Relaxed structures from a DFT study of MoI2 adsorbed on Mo(111)

They can include metastable forms and reference structures, such as a clean host or a free molecule. Learned potentials proposed many of the starting structures, and made any amorphous part.

A slab (I2Mo85), relaxed in rev-vdW-DF2 with the first 42 atoms held:
87
Lattice="11.7814 0 0 -5.8907 10.203 0 0 0 25" pbc="T T F"
Mo 9.257 0.486 6
Mo 1.683 1.943 6
Mo 5.891 3.401 6
Mo -1.683 4.859 6
Mo 2.525 6.316 6
Mo 6.732 7.774 6
Mo -0.841 9.231 6
Mo 6.732 0.972 6.909
Mo -0.841 2.429 6.909
Mo 3.366 3.887 6.909
Mo 7.574 5.344 6.909
Mo 0 6.802 6.909
Mo 4.208 8.26 6.909
Mo -3.366 9.717 6.909
Mo 0 0 7.818
Mo 4.208 1.458 7.818
Mo 8.415 2.915 7.818
Mo 0.842 4.373 7.818
Mo 5.049 5.83 7.818
Mo -2.525 7.288 7.818
Mo 1.683 8.745 7.818
Mo 9.257 0.486 8.727
Mo 1.683 1.943 8.727
Mo 5.891 3.401 8.727
Mo -1.683 4.859 8.727
Mo 2.525 6.316 8.727
Mo 6.732 7.774 8.727
Mo -0.841 9.231 8.727
Mo 6.732 0.972 9.636
Mo -0.841 2.429 9.636
Mo 3.366 3.887 9.636
Mo 7.574 5.344 9.636
Mo 0 6.802 9.636
Mo 4.208 8.26 9.636
Mo -3.366 9.717 9.636
Mo 0 0 10.545
Mo 4.208 1.458 10.545
Mo 8.415 2.915 10.545
Mo 0.842 4.373 10.545
Mo 5.049 5.83 10.545
Mo -2.525 7.288 10.545
Mo 1.683 8.745 10.545
Mo 1.681 1.944 11.441
Mo 9.254 0.486 11.471
Mo 5.893 3.396 11.466
Mo -1.681 4.861 11.473
Mo 2.525 6.314 11.467
Mo 6.731 7.769 11.47
Mo -0.846 9.233 11.473
Mo 6.736 0.97 12.395
Mo -0.847 2.425 12.363
Mo 3.37 3.889 12.383
Mo 7.58 5.338 12.394
Mo -0.003 6.806 12.399
Mo 4.201 8.256 12.385
Mo -3.365 9.712 12.364
Mo 4.2 1.457 13.311
Mo 8.431 2.922 13.302
Mo 0.836 4.367 13.31
Mo 5.046 5.81 13.298
Mo -2.547 7.298 13.303
Mo 1.677 8.736 13.294
Mo 5.888 10.201 13.301
Mo 9.249 0.477 14.236
Mo 1.673 1.934 14.172
Mo 6.703 7.786 14.23
Mo 5.903 3.38 14.273
Mo -1.672 4.877 14.271
Mo 2.514 6.313 14.275
Mo -0.844 9.225 14.275
Mo 6.766 0.968 15.025
Mo 7.574 5.345 15.025
Mo -0.032 6.824 15.037
Mo 4.206 8.251 15.018
Mo -0.859 2.421 15.058
Mo 3.38 3.893 15.058
Mo -3.381 9.703 15.058
Mo 1.674 8.738 15.744
Mo 4.239 1.519 15.817
Mo 8.411 2.923 15.796
Mo 0.891 4.415 15.815
Mo 5.053 5.808 15.764
Mo -2.56 7.274 15.794
Mo 5.821 10.133 15.887
Mo 1.68 1.95 16.589
I 10.65 1.903 17.843
I -3.855 9.357 17.841

A slab (I2Mo85), relaxed in rev-vdW-DF2 with the first 42 atoms held:
87
Lattice="11.7814 0 0 -5.8907 10.203 0 0 0 25" pbc="T T F"
Mo 9.257 0.486 6
Mo 1.683 1.943 6
Mo 5.891 3.401 6
Mo -1.683 4.859 6
Mo 2.525 6.316 6
Mo 6.732 7.774 6
Mo -0.841 9.231 6
Mo 6.732 0.972 6.909
Mo -0.841 2.429 6.909
Mo 3.366 3.887 6.909
Mo 7.574 5.344 6.909
Mo 0 6.802 6.909
Mo 4.208 8.26 6.909
Mo -3.366 9.717 6.909
Mo 0 0 7.818
Mo 4.208 1.458 7.818
Mo 8.415 2.915 7.818
Mo 0.842 4.373 7.818
Mo 5.049 5.83 7.818
Mo -2.525 7.288 7.818
Mo 1.683 8.745 7.818
Mo 9.257 0.486 8.727
Mo 1.683 1.943 8.727
Mo 5.891 3.401 8.727
Mo -1.683 4.859 8.727
Mo 2.525 6.316 8.727
Mo 6.732 7.774 8.727
Mo -0.841 9.231 8.727
Mo 6.732 0.972 9.636
Mo -0.841 2.429 9.636
Mo 3.366 3.887 9.636
Mo 7.574 5.344 9.636
Mo 0 6.802 9.636
Mo 4.208 8.26 9.636
Mo -3.366 9.717 9.636
Mo 0 0 10.545
Mo 4.208 1.458 10.545
Mo 8.415 2.915 10.545
Mo 0.842 4.373 10.545
Mo 5.049 5.83 10.545
Mo -2.525 7.288 10.545
Mo 1.683 8.745 10.545
Mo 1.678 1.94 11.446
Mo 9.257 0.488 11.473
Mo 5.891 3.398 11.468
Mo -1.684 4.864 11.471
Mo 2.528 6.312 11.467
Mo 6.729 7.773 11.472
Mo -0.841 9.233 11.47
Mo 6.74 0.971 12.394
Mo -0.851 2.425 12.365
Mo 3.369 3.886 12.39
Mo 7.572 5.342 12.396
Mo 0.002 6.8 12.392
Mo 4.201 8.254 12.393
Mo -3.368 9.708 12.366
Mo 0 0.002 13.303
Mo 4.204 1.457 13.305
Mo 8.426 2.924 13.302
Mo 0.838 4.369 13.304
Mo 5.044 5.806 13.299
Mo -2.544 7.301 13.299
Mo 1.681 8.74 13.291
Mo 1.688 1.948 14.17
Mo -1.677 4.887 14.24
Mo -0.832 9.229 14.238
Mo 9.249 0.485 14.274
Mo 5.891 3.376 14.277
Mo 2.515 6.307 14.284
Mo 6.706 7.783 14.269
Mo 6.757 0.97 15.027
Mo 7.582 5.348 15.025
Mo -0.026 6.821 15.025
Mo 4.194 8.242 15.026
Mo -0.862 2.446 15.058
Mo 3.368 3.881 15.077
Mo -3.364 9.707 15.062
Mo 1.677 8.739 15.742
Mo 8.403 2.946 15.789
Mo 5.049 5.802 15.762
Mo -2.538 7.282 15.785
Mo 5.827 10.146 15.805
Mo 4.257 1.475 15.852
Mo 0.844 4.418 15.85
Mo 1.674 1.932 16.592
I -0.749 3.016 17.876
I -2.784 9.908 17.878

A slab (I2Mo85), relaxed in rev-vdW-DF2 with the first 42 atoms held:
87
Lattice="11.7814 0 0 -5.8907 10.203 0 0 0 25" pbc="T T F"
Mo 9.257 0.486 6
Mo 1.683 1.943 6
Mo 5.891 3.401 6
Mo -1.683 4.859 6
Mo 2.525 6.316 6
Mo 6.732 7.774 6
Mo -0.841 9.231 6
Mo 6.732 0.972 6.909
Mo -0.841 2.429 6.909
Mo 3.366 3.887 6.909
Mo 7.574 5.344 6.909
Mo 0 6.802 6.909
Mo 4.208 8.26 6.909
Mo -3.366 9.717 6.909
Mo 0 0 7.818
Mo 4.208 1.458 7.818
Mo 8.415 2.915 7.818
Mo 0.842 4.373 7.818
Mo 5.049 5.83 7.818
Mo -2.525 7.288 7.818
Mo 1.683 8.745 7.818
Mo 9.257 0.486 8.727
Mo 1.683 1.943 8.727
Mo 5.891 3.401 8.727
Mo -1.683 4.859 8.727
Mo 2.525 6.316 8.727
Mo 6.732 7.774 8.727
Mo -0.841 9.231 8.727
Mo 6.732 0.972 9.636
Mo -0.841 2.429 9.636
Mo 3.366 3.887 9.636
Mo 7.574 5.344 9.636
Mo 0 6.802 9.636
Mo 4.208 8.26 9.636
Mo -3.366 9.717 9.636
Mo 0 0 10.545
Mo 4.208 1.458 10.545
Mo 8.415 2.915 10.545
Mo 0.842 4.373 10.545
Mo 5.049 5.83 10.545
Mo -2.525 7.288 10.545
Mo 1.683 8.745 10.545
Mo 1.684 1.932 11.447
Mo 9.26 0.487 11.47
Mo 5.89 3.397 11.467
Mo -1.687 4.862 11.464
Mo 2.53 6.318 11.465
Mo 6.731 7.775 11.472
Mo -0.844 9.231 11.473
Mo 6.737 0.966 12.396
Mo -0.851 2.432 12.391
Mo 3.367 3.887 12.394
Mo 7.574 5.345 12.399
Mo -0.002 6.797 12.392
Mo 4.202 8.255 12.403
Mo -3.368 9.704 12.365
Mo 0.006 0.006 13.305
Mo 4.192 1.451 13.302
Mo 8.421 2.921 13.293
Mo 0.838 4.378 13.262
Mo 5.046 5.809 13.297
Mo -2.538 7.287 13.299
Mo 1.682 8.739 13.292
Mo 1.677 1.96 14.176
Mo -0.831 9.223 14.234
Mo 9.248 0.481 14.283
Mo 5.882 3.372 14.272
Mo -1.669 4.876 14.27
Mo 2.509 6.302 14.274
Mo 6.705 7.77 14.275
Mo 6.741 0.958 15.019
Mo 7.577 5.348 15.024
Mo -0.015 6.81 15.03
Mo 4.19 8.233 15.026
Mo -0.854 2.453 15.05
Mo 3.362 3.881 15.061
Mo -3.362 9.673 15.055
Mo 1.682 8.741 15.746
Mo 11.733 0.027 15.796
Mo 4.221 1.473 15.84
Mo 8.408 2.928 15.754
Mo 5.047 5.801 15.758
Mo -2.529 7.268 15.796
Mo 0.808 4.379 15.882
Mo 1.691 1.914 16.64
I -2.737 9.801 17.849
I 0.911 3.742 18.608

A slab (I2Mo85), relaxed in rev-vdW-DF2 with the first 42 atoms held:
87
Lattice="11.7814 0 0 -5.8907 10.203 0 0 0 25" pbc="T T F"
Mo 9.257 0.486 6
Mo 1.683 1.943 6
Mo 5.891 3.401 6
Mo -1.683 4.859 6
Mo 2.525 6.316 6
Mo 6.732 7.774 6
Mo -0.841 9.231 6
Mo 6.732 0.972 6.909
Mo -0.841 2.429 6.909
Mo 3.366 3.887 6.909
Mo 7.574 5.344 6.909
Mo 0 6.802 6.909
Mo 4.208 8.26 6.909
Mo -3.366 9.717 6.909
Mo 0 0 7.818
Mo 4.208 1.458 7.818
Mo 8.415 2.915 7.818
Mo 0.842 4.373 7.818
Mo 5.049 5.83 7.818
Mo -2.525 7.288 7.818
Mo 1.683 8.745 7.818
Mo 9.257 0.486 8.727
Mo 1.683 1.943 8.727
Mo 5.891 3.401 8.727
Mo -1.683 4.859 8.727
Mo 2.525 6.316 8.727
Mo 6.732 7.774 8.727
Mo -0.841 9.231 8.727
Mo 6.732 0.972 9.636
Mo -0.841 2.429 9.636
Mo 3.366 3.887 9.636
Mo 7.574 5.344 9.636
Mo 0 6.802 9.636
Mo 4.208 8.26 9.636
Mo -3.366 9.717 9.636
Mo 0 0 10.545
Mo 4.208 1.458 10.545
Mo 8.415 2.915 10.545
Mo 0.842 4.373 10.545
Mo 5.049 5.83 10.545
Mo -2.525 7.288 10.545
Mo 1.683 8.745 10.545
Mo 1.679 1.943 11.444
Mo 9.256 0.487 11.47
Mo 5.894 3.398 11.466
Mo -1.681 4.865 11.473
Mo 2.527 6.311 11.467
Mo 6.731 7.771 11.472
Mo -0.844 9.232 11.471
Mo 6.737 0.971 12.389
Mo -0.848 2.432 12.363
Mo 3.373 3.885 12.386
Mo 7.577 5.343 12.399
Mo -0.001 6.803 12.394
Mo 4.203 8.253 12.388
Mo -3.372 9.709 12.369
Mo 11.778 0.001 13.301
Mo 4.202 1.455 13.308
Mo 8.429 2.924 13.3
Mo 0.84 4.369 13.31
Mo 5.048 5.809 13.299
Mo -2.548 7.302 13.304
Mo 1.682 8.736 13.292
Mo 9.247 0.479 14.235
Mo 1.685 1.94 14.171
Mo -0.839 9.23 14.239
Mo 5.898 3.378 14.271
Mo -1.679 4.886 14.271
Mo 2.519 6.309 14.281
Mo 6.707 7.789 14.27
Mo 6.765 0.964 15.02
Mo 7.579 5.343 15.032
Mo -0.024 6.831 15.028
Mo 4.198 8.247 15.023
Mo -0.859 2.445 15.053
Mo 3.386 3.878 15.068
Mo -3.387 9.708 15.074
Mo 1.676 8.739 15.746
Mo 8.403 2.927 15.79
Mo 0.861 4.418 15.817
Mo 5.057 5.808 15.764
Mo -2.539 7.284 15.787
Mo 5.81 10.143 15.844
Mo 4.259 1.508 15.852
Mo 1.669 1.957 16.588
I -1.045 1.865 17.852
I -2.759 9.918 17.871

A slab (I2Mo85), relaxed in rev-vdW-DF2 with the first 42 atoms held:
87
Lattice="11.7814 0 0 -5.8907 10.203 0 0 0 25" pbc="T T F"
Mo 9.257 0.486 6
Mo 1.683 1.943 6
Mo 5.891 3.401 6
Mo -1.683 4.859 6
Mo 2.525 6.316 6
Mo 6.732 7.774 6
Mo -0.841 9.231 6
Mo 6.732 0.972 6.909
Mo -0.841 2.429 6.909
Mo 3.366 3.887 6.909
Mo 7.574 5.344 6.909
Mo 0 6.802 6.909
Mo 4.208 8.26 6.909
Mo -3.366 9.717 6.909
Mo 0 0 7.818
Mo 4.208 1.458 7.818
Mo 8.415 2.915 7.818
Mo 0.842 4.373 7.818
Mo 5.049 5.83 7.818
Mo -2.525 7.288 7.818
Mo 1.683 8.745 7.818
Mo 9.257 0.486 8.727
Mo 1.683 1.943 8.727
Mo 5.891 3.401 8.727
Mo -1.683 4.859 8.727
Mo 2.525 6.316 8.727
Mo 6.732 7.774 8.727
Mo -0.841 9.231 8.727
Mo 6.732 0.972 9.636
Mo -0.841 2.429 9.636
Mo 3.366 3.887 9.636
Mo 7.574 5.344 9.636
Mo 0 6.802 9.636
Mo 4.208 8.26 9.636
Mo -3.366 9.717 9.636
Mo 0 0 10.545
Mo 4.208 1.458 10.545
Mo 8.415 2.915 10.545
Mo 0.842 4.373 10.545
Mo 5.049 5.83 10.545
Mo -2.525 7.288 10.545
Mo 1.683 8.745 10.545
Mo 2.52 6.313 11.446
Mo 9.26 0.482 11.467
Mo 1.68 1.942 11.472
Mo 5.891 3.403 11.47
Mo -1.683 4.86 11.473
Mo 6.733 7.771 11.468
Mo -0.842 9.236 11.47
Mo 6.734 0.97 12.391
Mo -0.848 2.424 12.393
Mo 3.365 3.878 12.365
Mo 7.582 5.344 12.394
Mo -0.009 6.798 12.364
Mo 4.21 8.259 12.39
Mo -3.368 9.715 12.396
Mo 4.188 1.471 13.299
Mo 8.413 2.91 13.291
Mo 0.842 4.375 13.303
Mo 5.046 5.83 13.305
Mo -2.513 7.297 13.302
Mo 1.679 8.742 13.304
Mo 5.886 10.179 13.298
Mo 5.9 3.398 14.237
Mo 2.53 6.321 14.169
Mo -0.835 9.26 14.24
Mo 9.247 0.477 14.283
Mo 1.658 1.952 14.269
Mo -1.691 4.858 14.273
Mo 6.733 7.749 14.278
Mo 6.706 0.991 15.025
Mo -0.855 2.412 15.025
Mo 7.598 5.342 15.027
Mo -3.357 9.721 15.025
Mo 3.369 3.876 15.062
Mo -0.019 6.818 15.057
Mo 4.21 8.254 15.077
Mo 8.409 2.91 15.742
Mo 4.195 1.452 15.785
Mo 0.779 4.316 15.804
Mo -2.536 7.319 15.788
Mo 1.686 8.791 15.85
Mo 5.89 10.175 15.762
Mo 5.098 5.847 15.852
Mo 2.516 6.306 16.592
I 3.948 4.078 17.878
I 0.09 7.389 17.874
